Relaxed structures: F-43m ZnSe(110) on Fm-3m CaO(100)

3 cells of ZnSe(110) on 6 of CaO(100), with [1-1-2] along [011]; the film is strained by +4.0% and −1.9% in the plane and −0.3% along its normal. The learned potential PET-MAD placed the film on the substrate, for up to three pairs of terminations. DFT then relaxed up to 6 Å on each side of the interface, with the rest of the substrate held and the rest of the film rigid, and the same atoms of each slab alone.

The interface (48 Ca, 48 O, 30 Se and 30 Zn atoms), relaxed in r2SCAN+rVV10:
156
Lattice="6.7783 0 0 0 10.1675 0 0 0 51.2" pbc="T T F"
Ca 1.696 1.692 6.809
Ca 5.085 1.692 6.809
O -0.001 3.386 6.84
O 3.389 3.386 6.84
Ca 1.696 5.081 6.809
Ca 5.085 5.081 6.809
O -0.001 6.775 6.84
O 3.389 6.775 6.84
Ca 1.696 8.47 6.809
Ca 5.085 8.47 6.809
O -0.001 10.165 6.84
O 3.389 10.165 6.84
O 1.694 1.694 9.185
O 5.083 1.694 9.185
Ca 0.001 3.388 9.175
Ca 3.39 3.388 9.175
O 1.694 5.084 9.185
O 5.083 5.084 9.185
Ca 0.001 6.777 9.175
Ca 3.39 6.777 9.175
O 1.694 8.473 9.185
O 5.083 8.473 9.185
Ca 0.001 10.166 9.175
Ca 3.39 10.166 9.175
O 0 0 11.567
O 3.389 0 11.567
Ca 1.695 1.695 11.567
Ca 5.084 1.695 11.567
O 0 3.389 11.567
O 3.389 3.389 11.567
Ca 1.695 5.084 11.567
Ca 5.084 5.084 11.567
O 0 6.778 11.567
O 3.389 6.778 11.567
Ca 1.695 8.473 11.567
Ca 5.084 8.473 11.567
Ca 0 0 13.963
Ca 3.389 0 13.963
O 1.695 1.695 13.963
O 5.084 1.695 13.963
Ca 0 3.389 13.963
Ca 3.389 3.389 13.963
O 1.695 5.084 13.963
O 5.084 5.084 13.963
Ca 0 6.778 13.963
Ca 3.389 6.778 13.963
O 1.695 8.473 13.963
O 5.084 8.473 13.963
O 0 0 16.36
O 3.389 0 16.36
Ca 1.695 1.695 16.36
Ca 5.084 1.695 16.36
O 0 3.389 16.36
O 3.389 3.389 16.36
Ca 1.695 5.084 16.36
Ca 5.084 5.084 16.36
O 0 6.778 16.36
O 3.389 6.778 16.36
Ca 1.695 8.473 16.36
Ca 5.084 8.473 16.36
Ca 0 0 18.756
Ca 3.389 0 18.756
O 1.695 1.695 18.756
O 5.084 1.695 18.756
Ca 0 3.389 18.756
Ca 3.389 3.389 18.756
O 1.695 5.084 18.756
O 5.084 5.084 18.756
Ca 0 6.778 18.756
Ca 3.389 6.778 18.756
O 1.695 8.473 18.756
O 5.084 8.473 18.756
O 3.402 0.003 21.141
Ca 1.695 1.694 21.127
Ca 5.086 1.692 21.149
Ca 1.692 5.09 21.101
Ca 5.081 8.474 21.142
O 6.761 10.161 21.123
O 0.029 3.416 21.166
O 3.364 3.414 21.174
Ca 5.088 5.082 21.158
O 3.361 6.749 21.16
O 0.023 6.756 21.189
Ca 1.688 8.47 21.153
O 1.677 1.686 23.364
O 5.103 5.025 23.4
O 1.707 8.456 23.439
O 5.046 8.482 23.438
Ca 3.364 0.01 23.521
O 5.098 1.705 23.485
Ca 3.416 6.831 23.538
Ca 0.011 10.164 23.501
Ca 3.444 3.324 23.575
Ca 6.762 3.352 23.556
Ca 6.706 6.832 23.636
O 1.676 5.165 24.079
Zn 2.037 5.146 26.006
Se 4.337 6.177 26.348
Se 2.106 2.68 26.369
Se 6.598 9.514 26.423
Zn 4.526 8.453 26.931
Zn 0.047 1.651 26.95
Se 0.957 6.114 28.181
Zn 3.127 1.966 28.42
Se 5.398 2.841 28.43
Zn 5.423 5.351 28.357
Zn 0.915 8.565 28.39
Se 3.121 9.62 28.452
Zn 1.983 5.316 30.29
Zn 6.534 1.873 30.398
Se 2.008 2.818 30.402
Se 4.285 6.18 30.365
Zn 4.283 8.658 30.402
Se 6.558 9.546 30.359
Zn 3.142 1.895 32.354
Se 5.414 2.79 32.353
Zn 5.402 5.284 32.354
Se 0.895 6.179 32.353
Zn 0.883 8.674 32.354
Se 3.154 9.568 32.353
Zn 6.531 1.895 34.343
Se 2.025 2.79 34.343
Zn 2.012 5.284 34.343
Se 4.284 6.179 34.343
Zn 4.272 8.674 34.343
Se 6.544 9.568 34.343
Zn 3.142 1.895 36.332
Se 5.414 2.79 36.332
Zn 5.402 5.284 36.332
Se 0.895 6.179 36.332
Zn 0.883 8.674 36.332
Se 3.154 9.568 36.332
Zn 6.531 1.895 38.321
Se 2.025 2.79 38.321
Zn 2.012 5.284 38.321
Se 4.284 6.179 38.321
Zn 4.272 8.674 38.321
Se 6.544 9.568 38.321
Zn 3.149 1.887 40.285
Se 5.426 2.781 40.322
Zn 5.408 5.276 40.285
Se 0.907 6.17 40.322
Zn 0.889 8.665 40.285
Se 3.166 9.559 40.322
Se 2.027 2.791 42.28
Se 4.286 6.18 42.28
Se 6.545 9.569 42.28
Zn 6.53 1.904 42.364
Zn 2.011 5.293 42.364
Zn 4.271 8.683 42.364
Zn 3.464 1.619 43.804
Zn 5.724 5.009 43.804
Zn 1.205 8.398 43.804
Se 5.504 2.705 44.42
Se 0.985 6.095 44.42
Se 3.244 9.484 44.42

The strained slab of F-43m ZnSe(110) alone (30 Se and 30 Zn atoms), relaxed in r2SCAN+rVV10:
60
Lattice="6.7783 0 0 0 10.1675 0 0 0 32" pbc="T T F"
Se 2.104 2.698 6.916
Se 4.363 6.088 6.916
Se 6.622 9.477 6.917
Zn 0.065 1.612 7.533
Zn 2.324 5.001 7.533
Zn 4.584 8.39 7.533
Zn 3.13 1.897 8.973
Zn 5.388 5.286 8.973
Zn 0.871 8.675 8.973
Se 5.405 2.782 9.058
Se 0.885 6.172 9.058
Se 3.147 9.561 9.058
Se 2.027 2.772 11.017
Se 4.287 6.162 11.018
Se 6.547 9.551 11.017
Zn 6.528 1.878 11.053
Zn 2.009 5.267 11.053
Zn 4.27 8.657 11.053
Zn 3.131 1.889 13.018
Se 5.403 2.784 13.017
Zn 5.391 5.278 13.018
Se 0.884 6.173 13.017
Zn 0.872 8.667 13.018
Se 3.144 9.562 13.017
Zn 6.521 1.889 15.007
Se 2.014 2.784 15.006
Zn 2.002 5.278 15.007
Se 4.273 6.173 15.006
Zn 4.261 8.667 15.007
Se 6.533 9.562 15.006
Zn 3.131 1.889 16.996
Se 5.403 2.784 16.995
Zn 5.391 5.278 16.996
Se 0.884 6.173 16.995
Zn 0.872 8.667 16.996
Se 3.144 9.562 16.995
Zn 6.521 1.889 18.985
Se 2.014 2.784 18.984
Zn 2.002 5.278 18.985
Se 4.273 6.173 18.984
Zn 4.261 8.667 18.985
Se 6.533 9.562 18.984
Zn 3.138 1.88 20.948
Zn 5.397 5.269 20.948
Zn 0.878 8.659 20.948
Se 5.415 2.775 20.985
Se 0.896 6.164 20.985
Se 3.156 9.553 20.985
Se 2.016 2.784 22.944
Se 4.275 6.174 22.944
Se 6.535 9.563 22.944
Zn 6.519 1.898 23.027
Zn 2 5.287 23.027
Zn 4.26 8.676 23.027
Zn 3.453 1.613 24.468
Zn 5.713 5.002 24.468
Zn 1.194 8.392 24.468
Se 5.493 2.699 25.084
Se 0.974 6.088 25.084
Se 3.233 9.477 25.084
